Relaxed surfaces of Ni3IrGe4 (Pm)

Miller indices refer to the conventional cell with roughly a = 5.3 Å, b = 3.5 Å, c = 5.9 Å, beta = 90.2°. A slab's termination, or an adsorbate's site, needn't be the most stable one. Unless it was free, the lattice is the bulk crystal's, which may come from another functional.

A (011) slab (12 Ge, 3 Ir and 9 Ni atoms), relaxed in RPBE with the first 14 atoms held:
24
Lattice="5.4642 0 0 -0.0052 7.0239 0 0 0 22.5267" pbc="T T F"
Ge 0.415 3.866 5.973
Ge 5.108 0.401 6.121
Ni 1.362 1.829 6.894
Ir 4.123 5.309 6.879
Ni 4.17 2.435 7.121
Ni 1.339 5.952 7.15
Ge 3.029 0.43 7.93
Ge 2.377 3.859 7.903
Ge 0.329 2.127 8.969
Ge 5.156 5.745 9.031
Ir 4.083 3.631 9.847
Ni 1.401 0.142 9.861
Ni 4.103 0.71 10.192
Ni 1.34 4.243 10.204
Ge 2.376 2.146 10.978
Ge 3.011 5.717 10.969
Ge 0.321 0.441 12.113
Ge 5.139 4.062 12.14
Ir 3.982 1.916 12.886
Ni 1.433 5.461 12.863
Ni 1.298 2.566 13.061
Ni 4.025 6.095 13.073
Ge 3.047 4.018 13.897
Ge 2.308 0.501 14.04

A (011) slab (12 Ge, 3 Ir and 9 Ni atoms), relaxed in RPBE with the first 14 atoms held:
24
Lattice="5.4642 0 0 -0.0052 7.0239 0 0 0 22.5267" pbc="T T F"
Ge 2.305 0.463 5.954
Ge 3.057 3.986 6.084
Ni 1.298 2.534 6.906
Ni 4.046 6.062 6.881
Ir 3.989 1.882 7.094
Ni 1.431 5.431 7.125
Ge 0.321 0.412 7.903
Ge 5.148 4.019 7.877
Ge 2.371 2.16 8.988
Ge 3.047 5.705 8.969
Ni 4.103 0.71 9.835
Ni 1.34 4.243 9.822
Ni 1.401 0.142 10.166
Ir 4.083 3.631 10.18
Ge 5.197 5.737 10.937
Ge 0.313 2.116 11.013
Ge 3.039 0.402 12.082
Ge 2.372 3.825 12.118
Ni 1.349 5.926 12.849
Ni 4.174 2.405 12.885
Ni 1.357 1.797 13.089
Ir 4.14 5.279 13.083
Ge 5.114 0.364 13.877
Ge 0.412 3.836 14.027

A (011) slab with H added as an adsorbate (12 Ge, 1 H, 3 Ir and 9 Ni atoms), relaxed in RPBE with the first 14 atoms held:
25
Lattice="5.4642 0 0 -0.0052 7.0239 0 0 0 22.5267" pbc="T T F"
Ge 0.415 3.866 5.973
Ge 5.108 0.401 6.121
Ni 1.362 1.829 6.894
Ir 4.123 5.309 6.879
Ni 4.17 2.435 7.121
Ni 1.339 5.952 7.15
Ge 3.029 0.43 7.93
Ge 2.377 3.859 7.903
Ge 0.329 2.127 8.969
Ge 5.156 5.745 9.031
Ir 4.083 3.631 9.847
Ni 1.401 0.142 9.861
Ni 4.103 0.71 10.192
Ni 1.34 4.243 10.204
Ge 2.398 2.156 11.045
Ge 3.004 5.715 10.98
Ge 0.303 0.401 12.064
Ge 5.154 4.006 12.108
Ni 1.422 5.448 12.875
Ir 4.083 1.905 13.139
Ni 4.057 6.038 13.08
Ni 1.32 2.476 13.191
Ge 3.026 4.018 13.931
Ge 2.34 0.391 14.048
H 5.347 2.067 14.259

A (011) slab with H added as an adsorbate (12 Ge, 1 H, 3 Ir and 9 Ni atoms), relaxed in RPBE with the first 14 atoms held:
25
Lattice="5.4642 0 0 -0.0052 7.0239 0 0 0 22.5267" pbc="T T F"
Ge 2.305 0.463 5.954
Ge 3.057 3.986 6.084
Ni 1.298 2.534 6.906
Ni 4.046 6.062 6.881
Ir 3.989 1.882 7.094
Ni 1.431 5.431 7.125
Ge 0.321 0.412 7.903
Ge 5.148 4.019 7.877
Ge 2.371 2.16 8.988
Ge 3.047 5.705 8.969
Ni 4.103 0.71 9.835
Ni 1.34 4.243 9.822
Ni 1.401 0.142 10.166
Ir 4.083 3.631 10.18
Ge 0.303 2.105 11.006
Ge 5.198 5.729 10.997
Ge 3.017 0.421 12.048
Ge 2.378 3.838 12.077
Ni 4.153 2.414 12.866
Ni 1.362 5.899 12.954
Ni 1.358 1.85 13.092
Ir 4.095 5.316 13.25
Ge 5.128 0.418 13.868
Ge 0.34 3.799 14.098
H 2.683 5.525 14.183
